Relaxed structures: P4/mmm FeNi(101) on P63/mmc Mg(10-10)

6 cells of FeNi(101) on 4 of Mg(10-10), with [010] along [0001]; the film is strained by +4.8% and −3.2% in the plane and −0.9% along its normal. The learned potential PET-MAD placed the film on the substrate, for up to three pairs of terminations. DFT then relaxed up to 6 Å on each side of the interface, with the rest of the substrate held and the rest of the film rigid, and the same atoms of each slab alone.

The interface (36 Fe, 40 Mg and 36 Ni atoms), relaxed in r2SCAN+rVV10:
112
Lattice="0 5.2365 0 -12.567 0 0 0 0 38.4" pbc="T T F"
Mg -9.429 3.925 7.34
Mg -6.288 3.925 7.34
Mg -3.146 3.925 7.34
Mg -0.004 3.925 7.34
Mg -11 1.307 8.103
Mg -7.858 1.307 8.103
Mg -4.717 1.307 8.103
Mg -1.575 1.307 8.103
Mg -10.999 3.926 10.03
Mg -7.857 3.926 10.03
Mg -4.716 3.926 10.03
Mg -1.574 3.926 10.03
Mg -9.427 1.31 10.882
Mg -6.285 1.31 10.882
Mg -3.144 1.31 10.882
Mg -0.002 1.31 10.882
Mg -9.425 3.927 12.736
Mg -6.284 3.927 12.736
Mg -3.142 3.927 12.736
Mg 0 3.927 12.736
Mg -10.996 1.309 13.643
Mg -7.854 1.309 13.643
Mg -4.713 1.309 13.643
Mg -1.571 1.309 13.643
Mg -10.991 3.904 15.658
Mg -7.848 3.908 15.652
Mg -4.705 3.895 15.661
Mg -1.565 3.89 15.665
Mg -12.554 1.285 16.248
Mg -3.137 1.269 16.23
Mg -9.418 1.302 16.253
Mg -6.287 1.297 16.253
Mg -9.405 4.528 18.575
Mg -6.252 4.524 18.58
Mg -3.131 4.533 18.62
Mg -0.006 4.527 18.604
Mg -4.68 1.937 18.731
Mg -1.572 1.938 18.725
Mg -10.969 1.932 18.777
Mg -7.864 1.93 18.797
Ni -3.187 1.934 20.942
Ni -7.43 4.549 20.925
Fe -5.297 0.606 21.046
Fe -9.471 0.656 21.034
Fe -9.479 3.211 21.011
Fe -5.29 3.266 21.022
Fe -1.102 3.273 21.024
Ni -11.514 4.551 20.964
Fe -1.093 0.602 21.054
Ni -11.629 1.935 21.116
Ni -7.315 1.936 21.148
Ni -3.194 4.556 21.1
Fe -10.931 0.624 23.049
Fe -2.555 0.638 23.048
Ni -4.644 1.937 23.041
Fe -2.555 3.234 23.047
Ni -8.836 4.552 23.043
Ni -0.439 4.552 23.049
Fe -6.744 0.6 23.058
Ni -8.833 1.936 23.079
Ni -0.473 1.94 23.093
Fe -10.929 3.247 23.05
Fe -6.741 3.271 23.06
Ni -4.645 4.553 23.084
Fe -12.353 0.627 25.081
Fe -8.167 0.626 25.08
Fe -3.977 0.63 25.079
Ni -10.273 1.937 25.103
Ni -6.078 1.937 25.095
Ni -1.894 1.937 25.111
Fe -12.353 3.248 25.082
Fe -8.166 3.247 25.081
Fe -3.975 3.244 25.079
Ni -10.264 4.555 25.099
Ni -6.08 4.556 25.113
Ni -1.888 4.556 25.094
Fe -9.674 0.629 27.138
Fe -5.485 0.629 27.138
Fe -1.296 0.629 27.138
Ni -11.769 1.938 27.138
Ni -7.58 1.938 27.138
Ni -3.391 1.938 27.138
Fe -9.674 3.247 27.138
Fe -5.485 3.247 27.138
Fe -1.296 3.247 27.138
Ni -11.769 4.556 27.138
Ni -7.58 4.556 27.138
Ni -3.391 4.556 27.138
Fe -11.069 0.629 29.16
Fe -6.88 0.629 29.16
Fe -2.691 0.629 29.16
Ni -8.975 1.938 29.16
Ni -4.785 1.938 29.16
Ni -0.597 1.938 29.16
Fe -11.069 3.247 29.16
Fe -6.88 3.247 29.16
Fe -2.691 3.247 29.16
Ni -8.975 4.556 29.16
Ni -4.785 4.556 29.16
Ni -0.597 4.556 29.16
Fe -12.464 0.629 31.183
Fe -8.275 0.629 31.183
Fe -4.086 0.629 31.183
Ni -10.369 1.938 31.183
Ni -6.18 1.938 31.183
Ni -1.991 1.938 31.183
Fe -12.464 3.247 31.183
Fe -8.275 3.247 31.183
Fe -4.086 3.247 31.183
Ni -10.369 4.556 31.183
Ni -6.18 4.556 31.183
Ni -1.991 4.556 31.183

The strained slab of P4/mmm FeNi(101) alone (36 Fe and 36 Ni atoms), relaxed in r2SCAN+rVV10:
72
Lattice="0 5.2365 0 -12.567 0 0 0 0 24" pbc="T T F"
Fe -8.805 0.649 6.77
Fe -4.616 0.649 6.77
Fe -0.427 0.649 6.77
Fe -8.805 3.267 6.77
Fe -4.616 3.267 6.77
Fe -0.427 3.267 6.77
Ni -10.901 1.958 7.019
Ni -6.712 1.958 7.019
Ni -2.523 1.958 7.019
Ni -10.901 4.577 7.019
Ni -6.712 4.577 7.019
Ni -2.523 4.577 7.019
Ni -8.741 1.959 8.804
Ni -4.552 1.959 8.804
Ni -0.363 1.959 8.804
Ni -8.741 4.577 8.804
Ni -4.552 4.577 8.804
Ni -0.363 4.577 8.804
Fe -10.822 0.65 9.018
Fe -6.633 0.65 9.018
Fe -2.444 0.65 9.018
Fe -10.822 3.268 9.018
Fe -6.633 3.268 9.018
Fe -2.444 3.268 9.018
Fe -12.262 0.65 10.944
Fe -8.073 0.65 10.944
Fe -3.884 0.65 10.944
Fe -12.262 3.268 10.944
Fe -8.073 3.268 10.944
Fe -3.884 3.268 10.944
Ni -10.145 1.959 10.982
Ni -5.956 1.959 10.982
Ni -1.767 1.959 10.982
Ni -10.145 4.577 10.982
Ni -5.956 4.577 10.982
Ni -1.767 4.577 10.982
Fe -9.501 0.65 13.011
Fe -5.312 0.65 13.011
Fe -1.123 0.65 13.011
Ni -11.595 1.959 13.011
Ni -7.406 1.959 13.011
Ni -3.217 1.959 13.011
Fe -9.501 3.268 13.011
Fe -5.312 3.268 13.011
Fe -1.123 3.268 13.011
Ni -11.595 4.577 13.011
Ni -7.406 4.577 13.011
Ni -3.217 4.577 13.011
Fe -10.896 0.65 15.034
Fe -6.707 0.65 15.034
Fe -2.518 0.65 15.034
Ni -8.801 1.959 15.034
Ni -4.612 1.959 15.034
Ni -0.423 1.959 15.034
Fe -10.896 3.268 15.034
Fe -6.707 3.268 15.034
Fe -2.518 3.268 15.034
Ni -8.801 4.577 15.034
Ni -4.612 4.577 15.034
Ni -0.423 4.577 15.034
Fe -12.29 0.65 17.056
Fe -8.101 0.65 17.056
Fe -3.912 0.65 17.056
Ni -10.196 1.959 17.056
Ni -6.007 1.959 17.056
Ni -1.818 1.959 17.056
Fe -12.29 3.268 17.056
Fe -8.101 3.268 17.056
Fe -3.912 3.268 17.056
Ni -10.196 4.577 17.056
Ni -6.007 4.577 17.056
Ni -1.818 4.577 17.056
